Relaxed crystal structures

NaSbO3 (Fddd), relaxed in r2SCAN:
{"group": "Fddd", "origin": 2, "cell": {"a": 6.631, "b": 8.359, "c": 18.838}, "sites": [["Na", "16g", 0.125, 0.125, 0.0556], ["Sb", "16g", 0.125, 0.125, 0.7069], ["O", "16e", 0.8178, 0.125, 0.125], ["O", "32h", 0.6406, 0.3605, 0.0253]]}

Na2Ba2(O2)3 (I213), relaxed in r2SCAN:
{"group": "I2_13", "cell": {"a": 8.644}, "sites": [["Na", "8a", 0.0669, 0.0669, 0.0669], ["Ba", "8a", 0.2806, 0.2806, 0.2806], ["O", "24c", 0.3366, -0.0087, 0.3354]]}

Na2Ba2(O2)3 (I213), relaxed in r2SCAN:
{"group": "I2_13", "cell": {"a": 8.473}, "sites": [["Na", "8a", 0.0492, 0.0492, 0.0492], ["Ba", "8a", 0.2931, 0.2931, 0.2931], ["O", "12b", 0.2622, 0, 0.25], ["O", "12b", 0.439, 0, 0.25]]}

Na2Ca2(O2)3 (I213), relaxed in r2SCAN:
{"group": "I2_13", "cell": {"a": 7.798}, "sites": [["Na", "8a", 0.0464, 0.0464, 0.0464], ["Ca", "8a", 0.2905, 0.2905, 0.2905], ["O", "12b", 0.281, 0, 0.25], ["O", "12b", 0.4725, 0, 0.25]]}

KNaO2 (I4122), relaxed in r2SCAN:
{"group": "I4_122", "cell": {"a": 6.034, "c": 16.303}, "sites": [["Na", "8c", 0, 0, 0.1223], ["K", "8c", 0, 0, 0.3218], ["O", "16g", 0.1745, 0.2576, 0.0405]]}

NaNbO3 (Fddd), relaxed in r2SCAN:
{"group": "Fddd", "origin": 2, "cell": {"a": 6.689, "b": 8.149, "c": 19.357}, "sites": [["Na", "16g", 0.125, 0.125, 0.0555], ["Nb", "16g", 0.125, 0.125, 0.7049], ["O", "16e", 0.813, 0.125, 0.125], ["O", "32h", 0.6342, 0.3567, 0.0204]]}

Na2Ca2(O2)3 (I213), relaxed in r2SCAN:
{"group": "I2_13", "cell": {"a": 8.809}, "sites": [["Na", "8a", 0.0364, 0.0364, 0.0364], ["Ca", "8a", 0.2303, 0.2303, 0.2303], ["O", "24c", 0.3084, 0.0092, 0.335]]}

NaTaO3 (Fddd), relaxed in r2SCAN:
{"group": "Fddd", "origin": 2, "cell": {"a": 6.664, "b": 8.211, "c": 19.214}, "sites": [["Na", "16g", 0.125, 0.125, 0.0555], ["Ta", "16g", 0.125, 0.125, 0.7057], ["O", "16e", 0.8134, 0.125, 0.125], ["O", "32h", 0.6366, 0.358, 0.0213]]}
